Relaxed structures from a DFT study of C on Si's site next to interstitial H in Si3N4 (P63/m)

They can include metastable forms and reference structures, such as a clean host or a free molecule. Learned potentials proposed many of the starting structures, and made any amorphous part.

A periodic cell (CHN96Si71, charge +1), relaxed in HSE06:
169
Lattice="0 -13.1593 0 11.3963 -6.5797 0 -3.7988 6.5797 11.6104" pbc="T T T"
N 7.577 -8.81 0.648
N 8.612 -15.331 0.729
Si 5.388 -14.688 0.725
Si 10.017 -14.321 0.733
N 5.23 -12.951 0.697
N 1.387 -11.181 0.723
N 8.989 -11.209 0.726
Si -0.203 -10.484 0.725
Si 7.426 -10.536 0.654
N 0.004 -8.769 0.726
N 4.826 -8.778 0.722
Si 1.592 -8.094 0.733
Si 9.179 -8.101 0.707
Si 6.202 -7.729 0.719
N 1.397 -6.369 0.739
N 8.991 -6.38 0.714
N 5.161 -4.588 0.742
N 1.01 -2.178 0.719
N 3.79 -2.185 0.735
Si 2.41 -1.15 0.726
Si 3.573 -3.9 0.753
N 6.589 -11.001 2.103
N 10.38 -17.57 2.171
Si 7.805 -15.834 2.181
N 6.22 -15.129 2.178
N 2.388 -13.366 2.179
N 9.991 -13.369 2.18
Si 5.176 -12.011 2.155
Si 9.821 -11.65 2.188
Si 2.208 -11.642 2.18
N 3.8 -10.972 2.171
Si 4.009 -9.259 2.177
N 10.01 -8.556 2.161
N 2.432 -8.541 2.181
N 6.189 -6.788 2.172
Si 1.383 -5.425 2.197
Si 8.974 -5.429 2.173
Si 5.999 -5.058 2.182
N 0.002 -4.386 2.173
N 2.777 -4.399 2.217
N 7.592 -4.389 2.183
Si 0.205 -2.671 2.174
N 8.611 -15.332 3.632
Si 5.386 -14.679 3.63
Si 10.017 -14.318 3.633
N 5.212 -12.953 3.61
N 1.373 -11.193 3.629
N 8.97 -11.192 3.619
Si -0.211 -10.49 3.627
Si 7.385 -10.49 3.587
N 0.002 -8.774 3.629
N 4.82 -8.762 3.626
N 7.596 -8.776 3.595
Si 1.593 -8.096 3.636
Si 9.187 -8.099 3.621
Si 6.217 -7.737 3.622
N 9.003 -6.376 3.626
N 5.164 -4.617 3.642
N 1.013 -2.173 3.627
Si 2.415 -1.152 3.633
N 1.417 -6.369 3.653
Si 3.583 -3.906 3.682
N 3.795 -2.192 3.658
N 6.585 -10.986 5.049
Si 5.179 -12.005 5.064
Si 2.206 -11.639 5.083
N 3.798 -10.967 5.076
Si 4.01 -9.254 5.079
N 2.428 -8.546 5.086
N -1.41 -6.784 5.081
N 6.191 -6.788 5.076
Si 1.386 -5.423 5.109
Si 8.978 -5.427 5.078
Si -1.588 -5.061 5.074
Si 6.016 -5.067 5.074
N 0.003 -4.389 5.081
N 7.598 -4.387 5.09
Si 0.212 -2.674 5.081
Si 7.805 -2.671 5.083
N -1.37 -1.964 5.076
N 6.215 -1.973 5.085
N 2.393 -0.207 5.087
N -1.021 2.174 5.079
N 2.792 -4.406 5.173
N 8.615 -15.34 6.536
N 5.203 -12.951 6.52
N 1.367 -11.172 6.528
N 8.985 -11.179 6.525
Si -0.221 -10.482 6.532
Si 7.397 -10.48 6.505
N -0.003 -8.766 6.536
N 7.603 -8.767 6.514
N 4.817 -8.749 6.53
Si 1.592 -8.106 6.538
Si 9.191 -8.093 6.527
Si -1.384 -7.731 6.533
Si 6.22 -7.738 6.524
N 8.992 -6.37 6.535
N 5.189 -4.621 6.537
N 1.031 -2.19 6.537
Si 5.385 -1.516 6.537
Si 2.418 -1.151 6.54
N 1.43 -6.37 6.562
Si 3.631 -3.926 6.634
N 3.791 -2.211 6.602
Si 5.193 -11.977 7.962
N 3.8 -10.957 7.977
N 6.594 -10.964 7.958
Si 4.013 -9.249 7.982
N 2.423 -8.562 7.988
N -1.406 -6.778 7.982
N 6.182 -6.793 7.988
Si 1.366 -5.469 8.03
Si -1.575 -5.053 7.976
Si 5.997 -5.084 7.966
N 0.036 -4.381 7.989
N 7.562 -4.386 8.025
Si 0.217 -2.659 7.989
Si 7.803 -2.666 7.986
N -1.369 -1.966 7.981
N 6.227 -1.958 7.982
N 2.366 -0.173 7.968
Si -2.436 1.151 7.99
Si 2.202 1.548 7.979
N -1.039 2.172 7.984
N 2.943 -4.596 8.215
Si 7.397 -10.49 9.423
N -0.025 -8.793 9.439
N 4.816 -8.752 9.436
N 7.605 -8.775 9.429
Si 1.57 -8.157 9.436
Si 6.224 -7.752 9.433
Si -1.383 -7.728 9.435
N 1.341 -6.441 9.436
N 4.989 -4.709 9.435
N -2.404 -4.598 9.43
C 3.626 -4.626 9.428
N 1.023 -2.159 9.436
Si -2.205 -1.519 9.434
Si 5.419 -1.44 9.419
Si 2.381 -1.083 9.427
N -2.402 0.204 9.441
N 5.281 0.27 9.416
N 1.364 1.987 9.437
Si -0.236 2.658 9.444
N -2.788 4.412 9.434
N 3.813 -2.005 9.451
H 3.719 -2.611 10.245
N 2.944 -4.593 10.656
Si 1.363 -5.469 10.84
N 7.56 -4.39 10.85
Si 5.186 -11.985 10.88
N 3.795 -10.963 10.888
N 6.59 -10.972 10.884
Si 4.01 -9.254 10.888
N 2.42 -8.565 10.886
N -1.406 -6.778 10.886
N 6.181 -6.795 10.88
Si -1.576 -5.053 10.885
Si 5.996 -5.089 10.903
N 0.035 -4.381 10.875
Si 0.212 -2.658 10.879
Si 7.798 -2.669 10.878
N -1.371 -1.965 10.889
N 6.211 -1.975 10.867
N 2.328 -0.175 10.903
Si -2.435 1.15 10.893
Si 2.193 1.544 10.898
N -1.039 2.173 10.906

A periodic cell (CHN96Si71, charge -1), relaxed in HSE06:
169
Lattice="0 -13.1593 0 11.3963 -6.5797 0 -3.7988 6.5797 11.6104" pbc="T T T"
Si 7.412 -10.503 0.58
N 8.611 -15.331 0.729
Si 5.381 -14.683 0.728
Si 10.016 -14.314 0.726
N 5.178 -12.965 0.717
N 1.384 -11.183 0.725
N 8.994 -11.187 0.705
Si -0.204 -10.482 0.725
N 0.003 -8.768 0.734
N 4.825 -8.768 0.723
N 7.59 -8.786 0.71
Si 1.593 -8.096 0.73
Si 9.179 -8.105 0.698
Si 6.221 -7.731 0.708
N 1.404 -6.37 0.737
N 9.002 -6.373 0.72
N 5.169 -4.589 0.743
N 1.022 -2.184 0.725
N 3.79 -2.194 0.733
Si 2.413 -1.152 0.727
Si 3.58 -3.907 0.754
N 6.592 -10.993 2.085
N 10.379 -17.566 2.175
Si 7.803 -15.833 2.18
N 6.22 -15.128 2.18
N 2.382 -13.365 2.182
N 9.986 -13.363 2.175
Si 5.186 -12.005 2.153
Si 2.212 -11.641 2.18
Si 9.807 -11.637 2.16
N 3.801 -10.969 2.18
Si 4.016 -9.256 2.172
N 2.431 -8.543 2.181
N 10.02 -8.545 2.167
N 6.184 -6.784 2.175
Si 1.381 -5.422 2.193
Si 8.974 -5.43 2.17
Si 5.999 -5.06 2.188
N 0.001 -4.386 2.172
N 2.782 -4.405 2.219
N 7.593 -4.387 2.187
Si 0.207 -2.669 2.174
N 8.612 -15.333 3.63
Si 5.386 -14.676 3.635
Si 10.013 -14.312 3.627
N 5.213 -12.95 3.614
N 1.374 -11.189 3.63
N 8.967 -11.19 3.608
Si -0.211 -10.487 3.628
Si 7.379 -10.488 3.565
N 0 -8.77 3.63
N 4.819 -8.756 3.627
N 7.595 -8.773 3.612
Si 1.593 -8.095 3.633
Si 9.187 -8.101 3.618
Si 6.218 -7.731 3.622
N 1.414 -6.37 3.645
N 9.004 -6.375 3.627
N 5.166 -4.612 3.649
N 1.016 -2.177 3.629
N 3.795 -2.191 3.645
Si 2.416 -1.153 3.637
Si 3.581 -3.907 3.693
N 6.584 -10.984 5.041
Si 5.182 -12.007 5.071
Si 2.207 -11.641 5.087
N 3.799 -10.967 5.077
Si 4.01 -9.255 5.079
N 2.426 -8.547 5.084
N -1.418 -6.784 5.076
N 6.188 -6.784 5.079
Si 1.385 -5.423 5.106
Si 8.974 -5.427 5.079
Si -1.593 -5.058 5.064
Si 6.007 -5.059 5.094
N -0.001 -4.389 5.07
N 7.598 -4.386 5.087
Si 0.214 -2.675 5.084
Si 7.802 -2.669 5.085
N -1.37 -1.965 5.075
N 6.219 -1.965 5.086
N 2.386 -0.206 5.087
N -1.019 2.17 5.08
N 2.792 -4.411 5.173
N 8.619 -15.342 6.533
N 5.207 -12.951 6.524
N 1.374 -11.168 6.529
N 8.979 -11.183 6.519
Si -0.216 -10.488 6.535
Si 7.391 -10.482 6.501
N -0.008 -8.774 6.534
N 4.814 -8.752 6.53
N 7.599 -8.768 6.512
Si 1.584 -8.103 6.535
Si 9.189 -8.098 6.527
Si -1.386 -7.731 6.531
Si 6.218 -7.734 6.528
N 1.379 -6.385 6.541
N 8.999 -6.373 6.534
N 1.025 -2.188 6.534
N 3.791 -2.206 6.55
N 5.194 -4.608 6.551
Si 5.38 -1.524 6.554
Si 2.422 -1.152 6.553
Si 3.613 -3.923 6.677
Si 5.193 -12.001 7.983
N 3.799 -10.966 7.98
N 6.589 -10.964 7.957
Si 4.008 -9.258 7.983
N 2.424 -8.548 7.986
N -1.417 -6.78 7.979
N 6.188 -6.792 7.982
Si 1.389 -5.451 8.009
Si -1.572 -5.052 7.972
Si 6 -5.062 8
N 0.027 -4.383 7.975
N 7.585 -4.385 8.015
Si 0.222 -2.66 7.996
Si 7.794 -2.66 7.989
N -1.377 -1.975 7.976
N 6.234 -1.955 7.984
N 2.337 -0.186 7.974
Si -2.43 1.152 7.99
Si 2.202 1.519 7.987
N -1.024 2.162 7.986
N 2.909 -4.595 8.149
Si 7.395 -10.491 9.422
N -0.022 -8.791 9.438
N 4.815 -8.752 9.435
N 7.604 -8.775 9.429
Si 1.565 -8.133 9.436
Si -1.385 -7.729 9.434
Si 6.224 -7.742 9.433
N 1.314 -6.426 9.434
H 3.59 -6.061 9.434
C 3.647 -4.973 9.434
N -2.407 -4.602 9.428
N 5.085 -4.645 9.433
N 0.994 -2.137 9.434
N 3.805 -2.082 9.436
Si -2.202 -1.524 9.434
Si 5.322 -1.52 9.432
Si 2.467 -1.174 9.436
N -2.392 0.2 9.44
N 5.301 0.251 9.428
N 1.374 1.994 9.441
Si -0.223 2.658 9.446
N -2.776 4.404 9.434
N 2.91 -4.596 10.72
Si 5.191 -12.001 10.872
N 3.798 -10.966 10.891
N 6.588 -10.964 10.886
Si 4.007 -9.258 10.886
N 2.423 -8.548 10.886
N -1.417 -6.78 10.888
N 6.188 -6.792 10.884
Si 1.39 -5.452 10.86
Si -1.571 -5.053 10.885
Si 6.001 -5.062 10.866
N 0.028 -4.383 10.887
N 7.585 -4.385 10.856
Si 0.223 -2.66 10.871
Si 7.795 -2.66 10.879
N -1.376 -1.974 10.892
N 6.235 -1.955 10.879
N 2.336 -0.185 10.898
Si -2.429 1.153 10.89
Si 2.2 1.519 10.895
N -1.023 2.163 10.906

A periodic cell (CHN96Si71, charge -3), relaxed in HSE06:
169
Lattice="0 -13.1593 0 11.3963 -6.5797 0 -3.7988 6.5797 11.6104" pbc="T T T"
N 8.61 -15.319 0.719
Si 5.369 -14.69 0.732
Si 10.003 -14.276 0.71
N 1.333 -11.2 0.732
N 8.97 -11.151 0.74
Si -0.233 -10.46 0.736
Si 7.334 -10.505 0.72
N 7.603 -8.776 0.747
N -0.013 -8.747 0.724
N 4.79 -8.72 0.728
Si 1.597 -8.096 0.71
Si 9.184 -8.11 0.72
Si 6.225 -7.755 0.715
N 1.404 -6.373 0.737
N 9.014 -6.374 0.729
N 5.171 -4.651 0.713
Si 3.584 -3.941 0.735
N 1.034 -2.192 0.731
N 3.792 -2.231 0.718
Si 2.432 -1.165 0.726
N 5.101 -13.005 0.757
N 10.365 -17.549 2.188
Si 7.807 -15.829 2.17
N 6.224 -15.134 2.178
N 2.381 -13.363 2.169
N 9.972 -13.349 2.176
Si 5.185 -12.003 2.164
Si 2.205 -11.638 2.168
Si 9.8 -11.617 2.178
N 3.793 -10.958 2.178
N 6.591 -11.002 2.238
Si 3.999 -9.241 2.168
N 2.408 -8.544 2.181
N 10.027 -8.543 2.175
N 6.2 -6.788 2.17
Si 1.386 -5.425 2.205
Si 8.975 -5.428 2.178
Si 6.01 -5.068 2.174
N 0.004 -4.383 2.192
N 2.794 -4.421 2.19
N 7.601 -4.385 2.161
Si 0.214 -2.67 2.179
N 8.618 -15.336 3.62
Si 5.381 -14.676 3.63
Si 10.013 -14.299 3.626
N 5.201 -12.951 3.633
N 1.367 -11.181 3.622
N 8.984 -11.183 3.65
Si -0.216 -10.478 3.635
Si 7.391 -10.49 3.649
N -0.006 -8.763 3.633
N 7.591 -8.773 3.632
N 4.803 -8.732 3.624
Si 1.584 -8.069 3.636
Si 9.18 -8.108 3.628
Si 6.218 -7.732 3.623
N 9.003 -6.378 3.625
N 5.192 -4.601 3.614
N 1.013 -2.151 3.616
N 3.801 -2.194 3.611
Si 2.429 -1.153 3.622
N 1.402 -6.355 3.661
Si 3.588 -3.924 3.684
N 2.423 -0.174 5.05
Si 5.175 -11.995 5.074
Si 2.215 -11.628 5.069
N 6.552 -10.952 5.087
N 3.8 -10.949 5.079
Si 4.012 -9.237 5.078
N 2.419 -8.56 5.078
N -1.413 -6.783 5.081
N 6.189 -6.786 5.075
Si 8.965 -5.442 5.086
Si 5.969 -5.06 5.09
Si -1.573 -5.048 5.104
N 0.014 -4.364 5.127
N 2.857 -4.415 5.113
N 7.584 -4.4 5.07
Si 7.804 -2.688 5.068
Si 0.211 -2.64 5.078
N -1.397 -1.994 5.063
N 6.236 -1.954 5.075
N -1.021 2.159 5.079
Si 1.457 -5.364 5.15
N 8.641 -15.369 6.501
N 5.233 -12.926 6.529
N 1.378 -11.209 6.53
N 8.887 -11.245 6.522
Si -0.208 -10.514 6.533
Si 7.354 -10.463 6.535
N -0.006 -8.805 6.532
N 7.606 -8.762 6.536
N 4.817 -8.737 6.533
Si 1.578 -8.121 6.53
Si -1.376 -7.752 6.519
Si 6.233 -7.72 6.535
N 1.353 -6.434 6.528
N 9.029 -6.398 6.527
N 5.166 -4.63 6.549
N 3.811 -2.123 6.519
N 0.951 -2.001 6.468
Si 5.396 -1.496 6.531
Si 2.421 -1.123 6.509
Si 9.243 -8.137 6.571
Si 3.609 -3.806 6.947
N 2.014 -4.052 7.555
Si 1.197 -5.442 7.948
N 7.663 -4.399 7.942
Si 0.535 -2.943 7.914
Si 5.17 -11.993 7.982
N 3.788 -10.963 7.985
N 6.535 -10.934 7.988
Si 4.008 -9.249 7.982
N 2.42 -8.564 7.984
N -1.484 -6.839 7.981
N 6.203 -6.769 7.987
Si -1.752 -5.118 8.005
Si 6.058 -5.029 7.963
Si 7.847 -2.689 7.965
N -1.318 -2.035 7.978
N 6.306 -1.917 7.955
N 2.43 -0.217 7.996
Si -2.385 1.12 7.98
Si 2.209 1.486 7.99
N -0.99 2.146 7.989
N -0.224 -4.492 8.064
C 4.071 -3.675 8.89
N 3.949 -2.235 9.346
N 0.007 -8.785 9.434
N 7.602 -8.757 9.45
N 4.818 -8.744 9.433
Si 1.591 -8.076 9.432
Si -1.382 -7.759 9.437
Si 6.229 -7.71 9.435
N 1.4 -6.37 9.423
N 5.286 -4.411 9.366
H 3.257 -4.153 9.391
N 1.061 -2.203 9.435
Si -2.149 -1.559 9.39
Si 5.468 -1.493 9.416
Si 2.508 -1.266 9.416
N -2.38 0.183 9.434
N 5.246 0.229 9.439
N 1.374 1.946 9.439
Si -0.202 2.658 9.442
N -2.759 4.359 9.437
Si 7.328 -10.455 9.453
N -2.566 -4.696 9.466
Si 5.168 -12 10.895
N 3.786 -10.968 10.881
N 6.524 -10.932 10.913
Si 4.002 -9.249 10.88
N 2.42 -8.546 10.888
N -1.432 -6.806 10.883
N 6.147 -6.737 10.869
Si 1.361 -5.414 10.914
Si -1.638 -5.076 10.879
Si 5.949 -4.983 10.86
N -0.07 -4.409 10.885
N 7.593 -4.396 10.894
Si 0.239 -2.71 10.859
Si 7.824 -2.69 10.891
N -1.363 -1.985 10.883
N 6.274 -1.928 10.893
N 2.455 -0.247 10.858
Si -2.433 1.137 10.883
Si 2.214 1.471 10.873
N -1.019 2.151 10.885
N 2.615 -4.41 11.1

A periodic cell (CHN96Si71, charge +1), relaxed in DD-r2SCAN (24.8% exact exchange):
169
Lattice="0 -13.1054 0 11.3496 -6.5527 0 -3.7832 6.5527 11.5686" pbc="T T T"
N 7.547 -8.775 0.644
N 8.575 -15.271 0.724
Si 5.365 -14.627 0.72
Si 9.975 -14.266 0.728
N 5.208 -12.897 0.693
N 8.954 -11.165 0.721
N 1.383 -11.138 0.719
Si 7.399 -10.493 0.652
Si -0.199 -10.443 0.72
N 0.004 -8.735 0.721
N 4.805 -8.745 0.718
Si 1.585 -8.06 0.728
Si 9.141 -8.067 0.703
Si 6.175 -7.701 0.714
N 8.955 -6.353 0.709
N 1.392 -6.342 0.734
N 5.143 -4.572 0.737
Si 3.562 -3.886 0.747
N 1.004 -2.172 0.714
N 3.776 -2.178 0.73
Si 2.399 -1.149 0.721
Si 5.157 -11.961 2.146
N 6.564 -10.956 2.094
N 10.339 -17.498 2.161
Si 7.771 -15.77 2.171
N 6.193 -15.068 2.169
N 2.378 -13.315 2.169
N 9.951 -13.318 2.17
Si 2.2 -11.599 2.17
Si 9.781 -11.607 2.178
N 3.785 -10.929 2.161
Si 3.99 -9.222 2.168
N 2.42 -8.506 2.171
N 9.967 -8.521 2.152
N 6.164 -6.764 2.162
Si 1.38 -5.402 2.187
Si 8.939 -5.406 2.163
Si 5.976 -5.042 2.172
N 0.003 -4.37 2.164
N 2.768 -4.381 2.207
N 7.562 -4.373 2.173
Si 0.203 -2.661 2.164
N 8.575 -15.273 3.617
Si 5.364 -14.618 3.615
Si 9.975 -14.263 3.618
N 5.191 -12.899 3.595
N 1.37 -11.15 3.614
N 8.935 -11.149 3.604
Si -0.207 -10.449 3.611
Si 7.358 -10.449 3.573
N 0.003 -8.739 3.614
N 4.799 -8.729 3.611
N 7.566 -8.742 3.58
Si 1.586 -8.062 3.621
Si 9.149 -8.065 3.606
Si 6.19 -7.709 3.607
N 1.412 -6.342 3.637
N 8.967 -6.35 3.611
N 5.146 -4.601 3.627
N 1.008 -2.168 3.612
N 3.78 -2.185 3.643
Si 2.404 -1.151 3.618
Si 3.572 -3.892 3.666
Si 5.16 -11.955 5.044
N 6.56 -10.941 5.03
Si 2.198 -11.595 5.063
N 3.783 -10.924 5.056
Si 3.992 -9.217 5.059
N 2.417 -8.511 5.066
N -1.403 -6.761 5.061
N 6.166 -6.764 5.056
Si 1.382 -5.4 5.088
Si 8.943 -5.404 5.058
Si 5.993 -5.051 5.053
Si -1.581 -5.044 5.054
N 0.004 -4.373 5.061
N 7.567 -4.37 5.069
Si 0.209 -2.664 5.061
Si 7.771 -2.662 5.062
N -1.366 -1.956 5.056
N 6.188 -1.966 5.065
N 2.383 -0.21 5.067
N -1.014 2.165 5.058
N 2.782 -4.387 5.152
N 8.579 -15.28 6.51
N 5.183 -12.897 6.495
N 1.364 -11.129 6.502
N 8.95 -11.136 6.5
Si -0.217 -10.441 6.507
Si 7.369 -10.439 6.48
N -0.003 -8.732 6.51
N 4.796 -8.716 6.505
N 7.572 -8.732 6.489
Si 1.585 -8.072 6.512
Si 9.153 -8.059 6.502
Si -1.379 -7.703 6.507
Si 6.193 -7.71 6.498
N 1.424 -6.344 6.536
N 8.956 -6.344 6.51
N 5.17 -4.604 6.511
N 1.025 -2.184 6.511
Si 5.363 -1.508 6.512
Si 2.407 -1.15 6.514
Si 3.619 -3.911 6.607
N 3.776 -2.203 6.575
Si 5.173 -11.928 7.931
N 3.785 -10.914 7.947
N 6.569 -10.92 7.928
Si 5.974 -5.067 7.934
Si -1.568 -5.037 7.945
N 2.356 -0.177 7.938
Si 2.195 1.537 7.949
Si 3.994 -9.213 7.951
N 2.411 -8.527 7.957
N -1.4 -6.754 7.951
N 6.156 -6.768 7.957
Si 1.362 -5.446 7.998
N 0.036 -4.366 7.958
N 7.532 -4.37 7.993
Si 0.214 -2.651 7.958
Si 7.769 -2.656 7.954
N -1.364 -1.958 7.95
N 6.2 -1.951 7.951
Si -2.423 1.146 7.959
N -1.032 2.163 7.953
N 2.932 -4.577 8.182
Si 7.37 -10.449 9.387
N -0.024 -8.758 9.403
N 4.795 -8.719 9.4
N 7.574 -8.74 9.393
Si 1.563 -8.122 9.4
Si -1.379 -7.701 9.399
Si 6.197 -7.723 9.397
N 1.336 -6.413 9.4
N 4.973 -4.689 9.399
N -2.392 -4.582 9.394
C 3.614 -4.609 9.392
N 1.018 -2.155 9.4
N 3.798 -1.998 9.413
Si -2.196 -1.512 9.398
Si 5.398 -1.435 9.383
Si 2.37 -1.083 9.391
N -2.391 0.203 9.404
N 5.258 0.268 9.38
N 1.361 1.976 9.401
Si -0.231 2.646 9.408
N -2.777 4.39 9.398
H 3.703 -2.608 10.195
N 2.933 -4.574 10.618
Si 5.167 -11.936 10.839
N 3.78 -10.92 10.847
N 6.565 -10.927 10.843
Si 3.992 -9.217 10.846
N 2.409 -8.53 10.845
N -1.4 -6.754 10.845
N 6.155 -6.77 10.839
Si 1.358 -5.446 10.799
Si -1.569 -5.037 10.844
N 0.034 -4.365 10.834
N 7.53 -4.374 10.809
Si 7.764 -2.66 10.837
Si 0.21 -2.65 10.838
N -1.366 -1.957 10.848
N 6.184 -1.968 10.826
Si 5.973 -5.071 10.863
N 2.32 -0.179 10.862
Si -2.423 1.145 10.851
Si 2.186 1.533 10.857
N -1.032 2.164 10.865

A periodic cell (CHN96Si71, charge -1), relaxed in DD-r2SCAN (24.8% exact exchange):
169
Lattice="0 -13.1054 0 11.3496 -6.5527 0 -3.7832 6.5527 11.5686" pbc="T T T"
Si 7.384 -10.461 0.579
N 8.574 -15.271 0.725
Si 5.358 -14.622 0.725
Si 9.972 -14.259 0.723
N 5.156 -12.911 0.714
N 1.379 -11.14 0.723
N 8.959 -11.143 0.703
Si -0.202 -10.441 0.722
N 7.558 -8.751 0.707
N 0.001 -8.733 0.731
N 4.803 -8.735 0.72
Si 1.585 -8.062 0.727
Si 9.14 -8.071 0.696
Si 6.193 -7.704 0.705
N 1.398 -6.344 0.734
N 8.965 -6.346 0.717
N 5.15 -4.573 0.74
N 1.015 -2.177 0.722
N 3.774 -2.187 0.73
Si 2.401 -1.151 0.724
Si 3.568 -3.894 0.75
Si 5.166 -11.956 2.146
N 6.566 -10.948 2.078
N 10.338 -17.494 2.167
Si 7.768 -15.77 2.171
N 6.192 -15.066 2.172
N 2.372 -13.315 2.174
N 9.945 -13.312 2.167
Si 2.203 -11.597 2.172
Si 9.767 -11.593 2.153
N 3.785 -10.925 2.172
Si 3.996 -9.219 2.164
N 2.418 -8.509 2.173
N 9.976 -8.511 2.159
N 6.158 -6.761 2.167
Si 1.377 -5.4 2.185
Si 8.938 -5.407 2.162
Si 5.975 -5.044 2.179
N 0.001 -4.37 2.165
N 2.772 -4.387 2.21
N 7.562 -4.371 2.178
Si 0.203 -2.66 2.166
N 8.575 -15.273 3.617
Si 5.363 -14.615 3.621
Si 9.97 -14.257 3.613
N 5.191 -12.896 3.601
N 1.369 -11.146 3.617
N 8.932 -11.147 3.595
Si -0.208 -10.446 3.615
Si 7.351 -10.447 3.552
N -0.001 -8.736 3.616
N 4.796 -8.723 3.614
N 7.564 -8.739 3.598
Si 1.585 -8.06 3.62
Si 9.148 -8.066 3.605
Si 6.19 -7.703 3.609
N 1.407 -6.343 3.632
N 8.966 -6.348 3.614
N 5.147 -4.595 3.635
N 1.01 -2.17 3.616
N 3.779 -2.184 3.631
Si 2.403 -1.152 3.624
Si 3.569 -3.893 3.679
N 6.558 -10.939 5.023
Si -1.586 -5.041 5.045
Si 5.161 -11.958 5.052
Si 2.199 -11.598 5.068
N 3.783 -10.924 5.058
Si 3.99 -9.218 5.06
N 2.414 -8.513 5.065
N -1.413 -6.76 5.057
N 6.162 -6.76 5.06
Si 1.381 -5.4 5.087
Si 8.939 -5.404 5.061
Si 5.983 -5.042 5.075
N -0.002 -4.372 5.052
N 7.566 -4.369 5.068
Si 0.209 -2.665 5.065
Si 7.767 -2.659 5.067
N -1.368 -1.957 5.056
N 6.192 -1.958 5.067
N 2.376 -0.209 5.068
N -1.013 2.161 5.061
N 2.781 -4.394 5.153
N 8.581 -15.282 6.509
N 5.185 -12.897 6.5
N 1.37 -11.125 6.506
N 8.943 -11.14 6.495
Si -0.213 -10.447 6.511
Si 7.362 -10.441 6.478
N -0.008 -8.739 6.51
N 4.792 -8.719 6.507
N 7.567 -8.733 6.489
Si 1.576 -8.069 6.511
Si 9.149 -8.064 6.503
Si -1.382 -7.703 6.507
Si 6.189 -7.706 6.504
N 1.372 -6.358 6.517
N 8.961 -6.346 6.51
N 5.175 -4.591 6.526
N 1.018 -2.182 6.51
N 3.775 -2.198 6.526
Si 5.357 -1.516 6.529
Si 2.409 -1.152 6.529
Si 3.601 -3.908 6.652
N 6.563 -10.919 7.928
N -1.412 -6.756 7.95
Si -1.567 -5.036 7.943
N 0.025 -4.367 7.946
N -1.374 -1.967 7.947
N 2.327 -0.19 7.945
Si 5.173 -11.952 7.954
N 3.783 -10.923 7.951
Si 3.989 -9.222 7.954
N 2.411 -8.513 7.958
N 6.16 -6.767 7.953
Si 1.382 -5.429 7.979
Si 5.977 -5.043 7.97
N 7.554 -4.369 7.984
Si 0.218 -2.651 7.967
Si 7.76 -2.651 7.96
N 6.207 -1.948 7.954
Si -2.418 1.147 7.961
Si 2.194 1.507 7.958
N -1.017 2.153 7.957
N 2.897 -4.577 8.116
Si 7.365 -10.449 9.388
N -0.022 -8.756 9.403
N 4.793 -8.72 9.4
N 7.571 -8.74 9.395
Si 1.557 -8.097 9.402
Si -1.382 -7.701 9.399
Si 6.196 -7.713 9.398
N 1.307 -6.398 9.4
H 3.582 -6.039 9.4
C 3.636 -4.955 9.4
N -2.397 -4.586 9.394
N 5.07 -4.625 9.399
N 0.987 -2.134 9.399
N 3.789 -2.074 9.402
Si -2.195 -1.516 9.4
Si 5.3 -1.516 9.397
Si 2.453 -1.175 9.402
N -2.383 0.2 9.406
N 5.277 0.249 9.393
N 1.37 1.983 9.406
Si -0.219 2.645 9.411
N -2.767 4.383 9.399
N 2.897 -4.578 10.684
Si 5.171 -11.953 10.833
N 6.562 -10.92 10.847
Si 3.988 -9.222 10.847
N 2.41 -8.513 10.846
N -1.412 -6.757 10.848
N 6.16 -6.767 10.844
Si 1.383 -5.429 10.82
Si -1.565 -5.036 10.845
Si 5.978 -5.043 10.828
N 0.026 -4.367 10.848
N 7.555 -4.369 10.817
Si 0.219 -2.651 10.832
Si 7.761 -2.651 10.839
N 6.207 -1.948 10.841
N 3.782 -10.923 10.852
N -1.373 -1.967 10.852
N 2.326 -0.189 10.859
Si -2.417 1.148 10.851
Si 2.192 1.508 10.855
N -1.017 2.154 10.866
